Relaxed structures from a DFT study of these cases:
- tetrakis(dimethylamido)hafnium adsorbed on a full inhibitor layer of butylphosphonic acid (bound by BuPO3H2 + OH* → PC4H10O3* + H2O; 4.7 per nm²) on amorphous Ta2O5 with 4.7 OH per nm²
- the reaction [C4H9O3P]H* + Hf(NMe2)4 → [C4H9O3P]Hf(NMe2)3* + HNMe2 (Hf(NMe2)4 = tetrakis(dimethylamido)hafnium) at a full inhibitor layer of butylphosphonic acid (bound by BuPO3H2 + OH* → PC4H10O3* + H2O; 4.7 per nm²) on amorphous Ta2O5 with 4.7 OH per nm²
- tetrakis(dimethylamido)hafnium adsorbed on a full inhibitor layer of butylphosphonic acid (bound by BuPO3H2 + OH* → PC4H10O3* + H2O; 4.7 per nm²), less one molecule per cell, on amorphous Ta2O5 with 4.7 OH per nm²
- the reaction [C4H9O3P]H* + Hf(NMe2)4 → [C4H9O3P]Hf(NMe2)3* + HNMe2 (Hf(NMe2)4 = tetrakis(dimethylamido)hafnium) at a full inhibitor layer of butylphosphonic acid (bound by BuPO3H2 + OH* → PC4H10O3* + H2O; 4.7 per nm²), less one molecule per cell, on amorphous Ta2O5 with 4.7 OH per nm²
- the reaction O-H* + Hf(NMe2)4 → O-Hf(NMe2)3* + HNMe2 (Hf(NMe2)4 = tetrakis(dimethylamido)hafnium) at a full inhibitor layer of butylphosphonic acid (bound by BuPO3H2 + OH* → PC4H10O3* + H2O; 4.7 per nm²), less one molecule per cell, on amorphous Ta2O5 with 4.7 OH per nm²

They can include metastable forms and reference structures, such as a clean host or a free molecule. Learned potentials proposed many of the starting structures, and made any amorphous part.

A slab (C32H90HfN4O78P6Ta24), relaxed in r2SCAN+rVV10 with the first 49 atoms held:
235
Lattice="11.1278 0 0 -0.443 11.4116 0 0 0 35" pbc="T T F"
H 3.724 9.519 6
H 2.882 7.387 6.176
O 2.842 9.295 6.318
O 2.924 6.495 6.567
H 0.595 9.244 6.573
H 1.854 0.684 7.546
O 0.745 9.534 7.479
H 6.773 5.905 7.679
O 9.882 7.999 7.74
O 7.698 6.181 7.752
O 4.599 10.291 7.785
O 2.536 0.328 8.125
O 4.84 5.154 8.054
Ta 2.679 9.712 8.248
Ta 3.183 6.081 8.387
O 7.596 0.341 8.471
O 9.711 10.951 8.577
H 5.228 4.593 8.747
O 1.61 5.16 8.701
O 10.525 2.332 8.774
O 10.202 5.142 8.752
Ta 9.133 6.652 8.841
O 3.209 7.957 8.753
Ta 5.841 0.005 9.033
O 1.934 2.64 8.963
Ta 10.502 9.309 9.037
O 4.866 1.625 9.154
Ta 9.224 1.087 9.33
Ta 0.371 3.85 9.551
O 7.918 2.576 9.663
O 1.227 9.525 9.707
Ta 3.028 1.444 9.814
O 8.508 8.423 9.819
O 3.427 10.754 9.916
O -0.254 7.551 10.129
O 3.652 5.793 10.381
O 8.093 5.995 10.474
O 5.946 4.169 10.618
O 5.814 10.594 10.649
Ta 7.89 4.029 10.814
O 9.86 3.814 10.904
O 9.649 0.663 11.041
O 5.704 8.032 10.97
O 10.435 9.963 11.014
O 1.763 1.004 11.234
O 3.557 2.826 11.165
O 1.224 3.877 11.188
Ta 7.494 7.897 11.373
O 2.809 8.551 11.393
Ta 0.8 8.452 11.515
Ta 4.302 4.596 11.566
Ta 4.354 9.544 11.628
Ta -0.235 11.367 12.262
O 1.264 6.801 12.391
O 9.917 7.954 12.439
O -0.071 1.965 12.58
O 8.023 3.594 12.609
O 7.554 9.4 12.561
Ta 1.984 2.624 12.695
O 3.805 11.06 12.7
O 0.84 9.847 12.842
O 7.629 6.69 12.915
O 2.85 4.649 12.963
O 5.37 5.293 12.997
Ta 10.008 3.458 13.067
O 10.461 5.313 13.169
O 4.804 8.734 13.316
O 9.524 11.158 13.555
O 1.701 0.779 13.696
O 3.602 2.264 13.661
O 0.865 3.683 13.898
Ta 1.386 5.687 13.903
Ta 9.628 6.946 13.949
Ta 8.192 10.044 14.244
Ta 3.543 0.421 14.321
Ta 6.57 5.766 14.347
O 2.832 6.9 14.596
O 9.324 3.138 14.755
O 0.127 7.111 14.763
O 8.539 8.302 14.877
O 8.471 5.58 14.955
Ta 4.021 8.232 14.976
O 3.191 9.92 15.004
O 5.722 7.137 15.221
O 6.702 10.675 15.151
O 5.227 0.993 15.253
O 6.504 4.173 15.412
O 1.24 5.125 15.906
O 9.233 10.51 16.007
O 7.671 1.955 16.215
O 2.832 0.764 16.253
Ta 8.206 3.874 16.261
H 8.454 8.167 16.391
Ta 6.501 0.553 16.534
O 10.073 4.386 16.853
O 4.104 8.225 16.99
P 0.281 5.083 17.085
O 7.657 5.617 17.305
O 8.396 8.51 17.336
P 8.697 10.066 17.356
O 4.396 11.083 17.432
P 3.4 0.208 17.555
O -0.079 6.504 17.615
H 0.714 7.127 17.727
O 7.399 10.775 17.725
H 1.065 3.095 17.936
H 7.023 7.948 17.942
H -0.297 9.638 17.965
H 1.938 9.574 17.957
O 1.868 8.065 18.089
P 3.339 7.701 18.217
O 1.992 10.573 18.164
O 7.967 3.409 18.306
C 1.064 4.11 18.349
O 6.415 1.448 18.428
H 2.1 4.438 18.434
O 3.463 6.16 18.351
O 6.364 7.394 18.423
H 4.045 2.291 18.454
H 4.415 5.73 18.503
C 10.031 10.137 18.522
P 6.867 5.908 18.579
H 10.369 11.159 18.685
C 3.44 1.462 18.831
H 9.647 1.522 18.879
O 5.632 5.084 18.856
H 2.424 1.831 18.992
P 7.443 2.28 19.212
H 10.382 3.979 19.5
H 9.409 8.391 19.581
H 3.982 9.523 19.599
H 8.678 0.306 19.704
C 8.917 1.365 19.679
C 0.317 4.169 19.678
H 8.971 6.141 19.653
C 3.987 8.439 19.729
H 5.033 8.15 19.798
C 9.778 9.388 19.821
H 4.887 0.263 19.877
C 7.957 5.966 20.023
H -0.129 6.257 20.02
C 4.021 0.876 20.126
H 0.523 8.465 20.203
H 0.672 3.348 20.309
H 2.86 4.123 20.338
H 1.516 5.823 20.349
H 8.994 9.886 20.401
O 6.834 2.745 20.545
H 5.024 3.739 20.507
H 7.955 4.973 20.483
C 0.489 5.471 20.458
H 0.517 10.177 20.48
H 0.387 1.393 20.604
C -0.069 9.274 20.635
H 2.5 10.489 20.551
H 4.419 1.696 20.727
H 7.865 8.025 20.687
H 2.033 0.52 20.832
H 2.984 6.938 20.92
H 6.134 11.322 20.882
C 3.022 0.082 20.954
C 9.464 1.812 21.03
H 4.724 5.937 21.034
C 7.544 7.046 21.037
C 3.217 8.005 20.981
H 2.254 8.508 21.028
H 9.579 2.898 21.06
H 6.458 7.123 21.083
H 10.628 0.056 21.274
C 3.167 3.795 21.33
C 10.773 1.131 21.364
N 4.63 3.872 21.442
H 2.805 2.783 21.508
H 7.632 10.768 21.646
H 8.73 1.558 21.795
C 5.046 5.232 21.796
C 6.58 11.032 21.835
C 0.136 5.295 21.925
H 6.129 5.262 21.86
H 10.228 4.974 22.036
H 2.713 4.454 22.063
C -0.28 9.061 22.124
H 4.954 7.762 22.219
H 6.089 10.113 22.177
H 10.309 8.139 22.329
C 3.984 8.26 22.271
C 3.364 0.042 22.43
H 0.751 4.528 22.4
H 9.179 6.712 22.368
C 8.095 6.789 22.432
H 4.21 9.321 22.35
H 0.267 6.22 22.491
Hf 6.144 2.55 22.647
H 10.273 9.878 22.57
H 3.975 11.227 22.596
H 0.673 9.007 22.652
N 6.937 0.679 22.814
C 0.169 1.445 22.756
H 4.63 5.517 22.762
H 7.762 5.808 22.784
H 3.194 1.013 22.891
H 0.408 2.505 22.869
H 1.066 0.873 22.983
H 2.327 10.71 22.965
H 8.022 8.853 23.092
H 9.222 3.01 23.225
H 2.894 6.773 23.429
C 7.724 7.863 23.444
H 10.553 1.199 23.516
C 3.243 7.807 23.522
H 6.647 7.888 23.628
H 2.363 8.424 23.712
H 8.695 0.062 23.809
N 7.337 3.718 23.826
H 3.688 4.236 23.908
C 7.639 0.292 24.024
C 8.763 3.578 24.027
N 4.673 2.372 24.096
H 9.257 4.56 24.068
H 2.623 2.882 24.305
H 8.219 7.694 24.404
H 3.88 7.868 24.407
C 3.631 3.304 24.466
H 6.761 10.799 24.475
H 5.278 0.453 24.742
H 5.735 4.772 24.725
H 7.61 1.087 24.773
C 6.78 4.524 24.9
C 4.618 1.264 25.038
H 8.99 3.068 24.978
H 7.333 5.468 25.001
H 3.6 0.848 25.104
H 3.693 3.565 25.534
H 6.84 4.004 25.869
H 4.896 1.589 26.053

A slab (C30H83HfN3O78P6Ta24), relaxed in r2SCAN+rVV10 with the first 49 atoms held:
225
Lattice="11.1278 0 0 -0.443 11.4116 0 0 0 35" pbc="T T F"
H 3.724 9.519 6
H 2.882 7.387 6.176
O 2.842 9.295 6.318
O 2.924 6.495 6.567
H 0.595 9.244 6.573
H 1.854 0.684 7.546
O 0.745 9.534 7.479
H 6.773 5.905 7.679
O 9.882 7.999 7.74
O 7.698 6.181 7.752
O 4.599 10.291 7.785
O 2.536 0.328 8.125
O 4.84 5.154 8.054
Ta 2.679 9.712 8.248
Ta 3.183 6.081 8.387
O 7.596 0.341 8.471
O 9.711 10.951 8.577
H 5.228 4.593 8.747
O 1.61 5.16 8.701
O 10.525 2.332 8.774
O 10.202 5.142 8.752
Ta 9.133 6.652 8.841
O 3.209 7.957 8.753
Ta 5.841 0.005 9.033
O 1.934 2.64 8.963
Ta 10.502 9.309 9.037
O 4.866 1.625 9.154
Ta 9.224 1.087 9.33
Ta 0.371 3.85 9.551
O 7.918 2.576 9.663
O 1.227 9.525 9.707
Ta 3.028 1.444 9.814
O 8.508 8.423 9.819
O 3.427 10.754 9.916
O -0.254 7.551 10.129
O 3.652 5.793 10.381
O 8.093 5.995 10.474
O 5.946 4.169 10.618
O 5.814 10.594 10.649
Ta 7.89 4.029 10.814
O 9.86 3.814 10.904
O 9.649 0.663 11.041
O 5.704 8.032 10.97
O 10.435 9.963 11.014
O 1.763 1.004 11.234
O 3.557 2.826 11.165
O 1.224 3.877 11.188
Ta 7.494 7.897 11.373
O 2.809 8.551 11.393
Ta 0.799 8.449 11.519
Ta 4.3 4.595 11.565
Ta 4.349 9.558 11.615
Ta -0.237 11.366 12.266
O 1.265 6.802 12.398
O 9.935 7.958 12.455
O -0.071 1.965 12.577
O 8.029 3.6 12.611
O 7.57 9.39 12.577
Ta 1.987 2.625 12.696
O 3.796 11.07 12.68
O 0.848 9.852 12.837
O 7.643 6.682 12.912
O 2.85 4.645 12.963
O 5.375 5.291 12.982
Ta 10.016 3.462 13.058
O 10.461 5.315 13.168
O 4.841 8.768 13.301
O 9.538 11.144 13.581
O 1.696 0.782 13.696
O 3.604 2.262 13.656
O 0.865 3.684 13.9
Ta 1.391 5.687 13.912
Ta 9.633 6.943 13.96
Ta 3.536 0.416 14.315
Ta 6.581 5.745 14.334
Ta 8.201 10.03 14.267
O 2.842 6.898 14.579
O 9.343 3.134 14.755
O 0.13 7.101 14.779
Ta 4.028 8.241 14.93
O 8.542 8.289 14.896
O 8.476 5.583 14.973
O 3.166 9.921 14.968
O 5.234 0.972 15.235
O 5.716 7.112 15.19
O 6.701 10.65 15.172
O 6.532 4.133 15.368
O 1.259 5.135 15.917
O 9.212 10.474 16.064
O 2.844 0.802 16.241
O 7.667 1.937 16.196
Ta 8.227 3.852 16.245
H 8.405 8.137 16.428
Ta 6.494 0.543 16.527
O 10.072 4.45 16.842
O 4.19 8.308 16.912
P 0.304 5.088 17.102
O 7.566 5.516 17.33
O 8.321 8.476 17.37
P 8.658 10.026 17.407
O 4.383 11.138 17.462
P 3.402 0.304 17.572
O 0.002 6.5 17.687
H 0.778 7.157 17.698
H 1.097 3.059 17.788
O 7.376 10.771 17.767
H 6.918 7.885 17.948
O 1.887 8.189 17.881
H -0.309 9.68 17.945
H 1.915 9.717 17.908
P 3.345 7.81 18.098
O 1.975 10.693 18.203
O 8.152 3.291 18.305
C 1.069 4.023 18.307
O 3.412 6.269 18.252
O 6.398 1.491 18.415
H 4.079 2.417 18.352
O 6.255 7.327 18.415
H 2.098 4.353 18.452
H 4.314 5.782 18.454
P 6.748 5.837 18.579
C 10.008 10.075 18.567
C 3.441 1.632 18.768
H 2.432 2.037 18.835
O 5.507 5.028 18.839
H 10.29 11.106 18.784
H 9.532 1.199 19.232
P 7.44 2.279 19.201
H 10.383 3.716 19.431
H 4.988 8.859 19.478
C 0.314 3.92 19.629
H 8.78 6.372 19.607
H 9.722 8.192 19.557
C 3.933 8.618 19.594
H 3.385 9.558 19.673
C 9.919 9.229 19.837
C 8.702 1.219 19.941
H 8.3 0.204 19.987
C 7.859 5.926 19.997
H 0.893 8.887 19.951
H 4.779 0.543 20.086
H -0.131 5.976 20.11
C 3.918 1.212 20.166
H 0.7 3.049 20.177
H 8.117 4.923 20.336
O 6.764 2.933 20.439
C 0.458 5.153 20.521
H 1.497 5.49 20.485
H 9.086 9.553 20.471
C 0.123 9.347 20.575
H 0.372 10.405 20.617
H 2.191 10.982 20.631
H 4.272 2.117 20.668
H 4.063 4.461 20.708
H 4.272 6.836 20.74
H 6.975 7.746 20.713
H 1.891 1.133 20.833
C 3.696 7.76 20.83
H 2.641 7.462 20.884
C 2.819 0.576 21.004
C 7.292 6.784 21.128
H -0.01 0.731 21.271
C 9.189 1.661 21.318
H 9.594 2.675 21.276
H 2.685 3.604 21.438
H 6.383 6.321 21.539
C 3.5 4.318 21.637
H 6.522 0.087 21.662
H 9.26 7.263 21.799
H 9.389 11.099 21.825
C 10.223 0.706 21.897
H 3.036 5.273 21.904
H 8.345 1.683 22.014
H 10.094 4.669 22.014
C 0.038 4.87 21.954
H 0.133 7.688 21.982
C 0.195 8.776 21.981
H 5.144 8.757 22.042
C 4.085 8.484 22.106
C 8.293 7.028 22.246
H 3.528 9.424 22.169
Hf 6.194 3.099 22.382
H 0.563 3.997 22.353
H 1.148 9.045 22.445
C 3.102 0.533 22.496
H 0.244 5.71 22.622
H 7.837 9.107 22.605
H 10.523 9.158 22.62
H 4.055 0.051 22.708
N 4.354 3.85 22.711
C 6.627 0.051 22.751
H 8.429 6.106 22.814
H 3.154 1.536 22.915
H 7.203 11.117 22.983
H 1.88 11.392 23.026
H 5.497 10.689 23.117
C 7.871 8.166 23.161
C 10.598 0.988 23.345
H 4.382 6.702 23.282
N 6.358 1.333 23.363
C 3.841 7.649 23.352
H -0.062 1.968 23.46
H 2.779 7.413 23.465
H 9.008 3.086 23.553
H 6.874 7.999 23.577
H 0.173 0.24 23.716
N 7.228 4.197 23.757
H 2.72 3.231 23.909
H 9.716 0.962 23.991
C 3.648 3.818 23.975
H 8.563 8.3 23.997
C 8.539 3.796 24.231
H 9.214 4.659 24.323
H 3.364 4.83 24.294
H 5.719 5.555 24.308
H 4.171 8.159 24.26
C 6.673 5.179 24.669
C 6.299 1.207 24.804
H 4.266 3.378 24.761
H 7.352 6.032 24.796
H 5.44 0.595 25.118
H 7.205 0.724 25.2
H 8.482 3.324 25.224
H 6.211 2.187 25.279
H 6.517 4.748 25.672

A slab (C28H81HfN4O76P5Ta24), relaxed in r2SCAN+rVV10 with the first 49 atoms held:
219
Lattice="11.1278 0 0 -0.443 11.4116 0 0 0 35" pbc="T T F"
H 3.724 9.519 6
H 2.882 7.387 6.176
O 2.842 9.295 6.318
O 2.924 6.495 6.567
H 0.595 9.244 6.573
H 1.854 0.684 7.546
O 0.745 9.534 7.479
H 6.773 5.905 7.679
O 9.882 7.999 7.74
O 7.698 6.181 7.752
O 4.599 10.291 7.785
O 2.536 0.328 8.125
O 4.84 5.154 8.054
Ta 2.679 9.712 8.248
Ta 3.183 6.081 8.387
O 7.596 0.341 8.471
O 9.711 10.951 8.577
H 5.228 4.593 8.747
O 1.61 5.16 8.701
O 10.525 2.332 8.774
O 10.202 5.142 8.752
Ta 9.133 6.652 8.841
O 3.209 7.957 8.753
Ta 5.841 0.005 9.033
O 1.934 2.64 8.963
Ta 10.502 9.309 9.037
O 4.866 1.625 9.154
Ta 9.224 1.087 9.33
Ta 0.371 3.85 9.551
O 7.918 2.576 9.663
O 1.227 9.525 9.707
Ta 3.028 1.444 9.814
O 8.508 8.423 9.819
O 3.427 10.754 9.916
O -0.254 7.551 10.129
O 3.652 5.793 10.381
O 8.093 5.995 10.474
O 5.946 4.169 10.618
O 5.814 10.594 10.649
Ta 7.89 4.029 10.814
O 9.86 3.814 10.904
O 9.649 0.663 11.041
O 5.704 8.032 10.97
O 10.435 9.963 11.014
O 1.763 1.004 11.234
O 3.557 2.826 11.165
O 1.224 3.877 11.188
Ta 7.494 7.897 11.373
O 2.809 8.551 11.393
Ta 0.801 8.445 11.532
Ta 4.309 4.614 11.576
Ta 4.336 9.552 11.591
Ta -0.252 11.356 12.293
O 1.325 6.796 12.42
O 10.082 7.982 12.535
O 7.526 9.449 12.526
O 11.034 1.983 12.581
O 8.055 3.699 12.623
O 3.688 11.032 12.618
Ta 1.996 2.611 12.699
O 0.951 9.898 12.772
O 5.418 5.414 12.916
Ta 10.085 3.561 12.992
O 2.896 4.628 12.983
O 7.771 6.799 12.953
O 10.482 5.39 13.273
O 4.86 8.812 13.297
O 1.638 0.801 13.717
O 3.573 2.228 13.667
O 9.691 10.935 13.679
O 0.877 3.716 13.9
Ta 1.463 5.715 13.944
Ta 9.715 7.102 14.111
Ta 8.041 10.084 14.201
Ta 3.486 0.338 14.268
Ta 6.629 5.841 14.298
H 8.669 1.435 14.497
O 8.091 0.648 14.593
O 2.965 6.927 14.568
O 9.312 3.045 14.666
O 0.263 7.125 14.846
O 5.294 0.764 14.859
Ta 4.117 8.287 14.956
O 8.82 8.589 14.998
O 3.138 9.894 15.015
O 8.501 5.734 15.056
O 5.83 7.198 15.237
O 6.594 4.348 15.386
O 6.573 10.109 15.439
O 1.508 5.169 15.975
Ta 6.659 0.561 16.094
H 9.945 10.416 16.099
O 3.028 0.845 16.237
Ta 8.378 3.878 16.18
O 7.168 2.321 16.351
O 10.209 4.78 16.579
H 0.241 1.033 16.919
H 0.305 10.054 16.901
O 4.315 8.275 16.963
P 0.439 5.231 17.068
C 10.401 10.369 17.09
H 6.459 7.389 17.195
H 9.793 8.356 17.419
O 5.206 0.263 17.469
O 9.341 2.559 17.482
O 8.151 0.25 17.569
P 3.718 0.701 17.586
O 0.233 6.675 17.641
C 10.888 0.378 17.653
H 0.972 7.329 17.664
H 4.031 3.034 17.835
O 7.797 4.843 17.815
C 9.691 9.312 17.929
H 0.859 3.17 18.026
O 6.911 7.208 18.044
H 8.62 9.519 17.969
P 9.303 1.143 18.055
O 2.064 8.665 18.071
P 3.453 8.095 18.231
H 2.264 10.173 18.207
C 0.925 4.184 18.429
C 3.667 2.229 18.481
O 5.386 5.196 18.512
H 4.181 6.02 18.513
O 2.495 11.13 18.5
H 0.372 0.424 18.558
H 2.604 2.4 18.649
H 1.97 4.404 18.649
P 6.785 5.719 18.568
O 3.313 6.58 18.561
H 4.758 9.853 19.076
H 0.205 9.078 19.337
C 10.246 9.182 19.341
H 10.134 4.409 19.418
C 4.391 8.923 19.519
O 9.225 1.328 19.608
H 5.475 2.364 19.642
C 0.063 4.325 19.693
H 5.274 8.3 19.671
C 4.407 2.211 19.82
H 9.829 8.304 19.84
H 9.988 10.055 19.949
H 0.35 6.428 20.022
H 8.958 0.558 20.238
C 7.431 5.812 20.239
H 8.359 6.393 20.196
H 7.446 9.547 20.212
H 6.625 0.292 20.334
H 4.298 1.23 20.3
H 0.14 3.393 20.269
H 3.976 4.261 20.282
H 7.714 4.784 20.495
C 0.486 5.496 20.574
H 2.906 9.981 20.647
H 1.259 1.355 20.651
C 3.874 3.284 20.763
H 1.56 5.418 20.776
H 2.206 7.622 20.81
C 3.656 9.206 20.828
H 2.801 3.119 20.914
H 0.318 11.089 20.905
H 6.205 7.403 21.016
H 5.521 5.807 21.216
C 7.027 0.47 21.34
C 6.457 6.371 21.268
C 7.643 9.75 21.274
C 1.177 0.555 21.403
H 7.159 1.547 21.45
C 2.978 8.008 21.479
H 4.376 9.638 21.534
N 7.854 11.175 21.523
H 3.7 7.194 21.611
H 8.516 9.164 21.568
H 2.201 0.302 21.716
H 9.771 5.537 21.724
C 10.85 5.559 21.89
H 6.782 9.382 21.85
H 5.645 3.515 21.989
H 6.27 0.14 22.066
C 4.582 3.286 22.109
H 9.086 2.869 22.38
H -0.049 6.476 22.44
N 0.372 0.954 22.539
H -0.033 4.713 22.536
H 4.51 2.309 22.597
H 1.224 2.893 22.65
C 6.99 6.343 22.694
H 1.578 9.136 22.684
H 4.157 4.03 22.787
H 7.903 6.947 22.752
C 2.356 8.379 22.817
H 7.286 5.322 22.951
Hf 9.644 0.305 23.063
H 7.564 3.233 23.207
C 1.025 2.016 23.283
H 1.901 7.515 23.307
C 8.618 2.968 23.373
H 5.673 7.878 23.483
H 3.104 8.792 23.501
H 1.994 1.682 23.683
H 5.052 6.24 23.657
C 5.961 6.845 23.698
H 9.109 3.82 23.866
N 8.743 1.745 24.141
H 0.408 2.341 24.125
H 7.317 10.073 24.242
N 9.426 10.158 24.314
H 8.105 8.504 24.435
H 10.623 8.448 24.637
H 0.359 9.996 24.623
H 6.341 6.808 24.721
C 8.166 9.563 24.719
C 10.561 9.507 24.927
H 7.109 2.094 25.43
C 8.184 1.859 25.465
H 8.014 9.628 25.806
H 8.311 0.925 26.012
H 8.67 2.66 26.042
H 10.497 9.542 26.024

A slab (C28H81HfN4O76P5Ta24), relaxed in r2SCAN+rVV10 with the first 49 atoms held:
219
Lattice="11.1278 0 0 -0.443 11.4116 0 0 0 35" pbc="T T F"
H 3.724 9.519 6
H 2.882 7.387 6.176
O 2.842 9.295 6.318
O 2.924 6.495 6.567
H 0.595 9.244 6.573
H 1.854 0.684 7.546
O 0.745 9.534 7.479
H 6.773 5.905 7.679
O 9.882 7.999 7.74
O 7.698 6.181 7.752
O 4.599 10.291 7.785
O 2.536 0.328 8.125
O 4.84 5.154 8.054
Ta 2.679 9.712 8.248
Ta 3.183 6.081 8.387
O 7.596 0.341 8.471
O 9.711 10.951 8.577
H 5.228 4.593 8.747
O 1.61 5.16 8.701
O 10.525 2.332 8.774
O 10.202 5.142 8.752
Ta 9.133 6.652 8.841
O 3.209 7.957 8.753
Ta 5.841 0.005 9.033
O 1.934 2.64 8.963
Ta 10.502 9.309 9.037
O 4.866 1.625 9.154
Ta 9.224 1.087 9.33
Ta 0.371 3.85 9.551
O 7.918 2.576 9.663
O 1.227 9.525 9.707
Ta 3.028 1.444 9.814
O 8.508 8.423 9.819
O 3.427 10.754 9.916
O -0.254 7.551 10.129
O 3.652 5.793 10.381
O 8.093 5.995 10.474
O 5.946 4.169 10.618
O 5.814 10.594 10.649
Ta 7.89 4.029 10.814
O 9.86 3.814 10.904
O 9.649 0.663 11.041
O 5.704 8.032 10.97
O 10.435 9.963 11.014
O 1.763 1.004 11.234
O 3.557 2.826 11.165
O 1.224 3.877 11.188
Ta 7.494 7.897 11.373
O 2.809 8.551 11.393
Ta 0.8 8.449 11.535
Ta 4.31 4.616 11.575
Ta 4.334 9.552 11.596
Ta -0.254 11.361 12.293
O 1.336 6.808 12.426
O 7.564 9.462 12.49
O 11.039 1.989 12.572
O 8.062 3.733 12.627
O 10.11 7.991 12.562
O 3.673 11.024 12.627
Ta 1.997 2.609 12.697
O 0.959 9.911 12.765
O 5.435 5.423 12.899
Ta 10.102 3.578 12.98
O 2.905 4.637 12.984
O 7.789 6.812 12.964
O 10.491 5.406 13.282
O 4.873 8.799 13.292
O 1.629 0.801 13.728
O 3.553 2.229 13.68
O 9.714 10.966 13.714
O 0.881 3.724 13.89
Ta 1.478 5.725 13.946
Ta 9.727 7.119 14.142
Ta 8.05 10.097 14.166
Ta 3.465 0.322 14.278
Ta 6.666 5.799 14.278
O 8.008 0.667 14.429
H 8.614 1.434 14.379
O 9.33 3.033 14.646
O 2.985 6.941 14.581
O 5.27 0.811 14.816
O 0.275 7.129 14.868
Ta 4.159 8.283 14.967
O 8.839 8.624 15.01
O 3.162 9.888 15.014
O 8.526 5.732 15.086
O 5.843 7.126 15.244
O 6.656 4.248 15.286
O 6.521 10.088 15.312
O 1.525 5.166 15.947
Ta 6.649 0.537 16.003
Ta 8.402 3.833 16.169
O 3.054 0.802 16.291
O 7.178 2.269 16.405
H 0.178 0.622 16.525
O 10.242 4.73 16.636
H 9.942 9.779 16.687
H 6.767 7.366 16.996
O 4.38 8.329 16.965
P 0.495 5.165 17.078
O 8.325 0.076 17.23
O 5.264 0.112 17.384
O 9.426 2.451 17.39
H 0.422 9.788 17.357
C 10.987 0.26 17.51
C 10.531 10.139 17.53
P 3.795 0.581 17.605
O 0.297 6.59 17.712
P 9.39 0.999 17.827
H 1.173 3.084 17.833
O 7.757 4.768 17.77
H 1.063 7.213 17.799
O 7.371 7.28 17.762
H 4.096 2.91 17.942
H 0.565 0.675 18.236
O 2.195 8.49 18.228
C 1.124 4.058 18.332
P 3.621 7.991 18.267
H 2.385 10.026 18.277
H 2.15 4.373 18.536
O 3.59 6.445 18.483
O 2.602 10.996 18.528
C 3.917 2.055 18.602
P 7.253 5.957 18.619
H 4.522 6.077 18.707
H 10.016 8.421 18.673
C 9.977 9.504 18.804
H 8.906 9.735 18.886
H 6 1.999 19.149
H 2.946 2.205 19.084
O 5.884 5.715 19.161
H 10.353 3.96 19.347
H 4.839 9.744 19.282
O 9.144 1.084 19.402
H 9.42 6.405 19.443
C 0.286 3.989 19.616
H 5.521 8.16 19.621
C 4.585 8.726 19.587
C 5.03 1.932 19.652
H 9.025 0.212 19.801
C 8.461 6.171 19.915
H 0.63 9.541 20.026
H 4.991 0.942 20.123
H 0.484 3.033 20.118
H 0.527 6.085 20.082
C 10.724 9.889 20.075
H 4.877 3.988 20.232
H -0.378 10.971 20.236
H 8.563 5.178 20.368
H 8.016 8.191 20.529
C 0.559 5.125 20.605
C 4.933 3.012 20.719
H 2.734 4.993 20.664
C 3.876 8.689 20.943
C 8.077 7.193 20.979
H 10.265 9.444 20.96
H 3.104 9.465 20.961
H 2.024 0.064 21.104
H 7.058 3.13 21.097
H 3.358 7.732 21.062
H 6.254 10.244 21.182
H 4.007 2.882 21.286
C 1.881 4.99 21.346
H 10.876 5.145 21.336
H 7.075 6.954 21.348
C 6.129 2.996 21.658
H 2.038 1.67 21.837
H 10.065 7.397 21.783
H 8.911 1.213 21.86
H 1.906 4.064 21.929
C 2.299 0.616 22.011
H 2.022 5.818 22.046
H 3.397 0.572 22.1
H 9.324 3.601 22.097
H 5.532 8.033 22.137
C 4.838 8.878 22.115
C 5.622 10.182 22.073
H 4.948 11.043 22.055
H 6.208 2.045 22.194
C 9.05 7.219 22.153
H 6.066 3.794 22.401
H 9.066 6.229 22.623
H 1.088 9.497 22.609
H 8.659 9.27 22.733
C 9.184 1.064 22.914
H 6.271 10.285 22.944
H 9.659 0.08 23.004
H 4.27 8.825 23.049
N 1.635 0.117 23.199
C 9.519 3.42 23.166
C 8.681 8.274 23.186
N 10.075 2.106 23.383
C 1.437 10.128 23.441
H 8.245 1.036 23.489
H 10.209 4.195 23.511
H 7.69 8.087 23.606
H 2.51 9.922 23.573
H 8.561 3.556 23.693
H 3.568 4.169 23.694
H 3.787 2.414 23.755
H 9.397 8.3 24.01
Hf 0.696 1.549 24.283
C 3.393 3.271 24.306
H 0.92 9.81 24.349
N 1.992 3.085 24.602
H 1.449 5.132 24.774
H 3.989 3.383 25.225
C 1.435 4.194 25.351
H 9.342 0.203 25.628
H 0.388 3.997 25.621
N 0.227 0.637 26.038
H 1.981 4.371 26.29
C 10.082 0.066 26.419
H 9.723 10.398 26.619
H 2.171 0.929 26.783
C 1.22 0.478 27.082
H 9.683 0.531 27.333
H 0.966 10.828 27.302
H 0.906 0.954 28.023
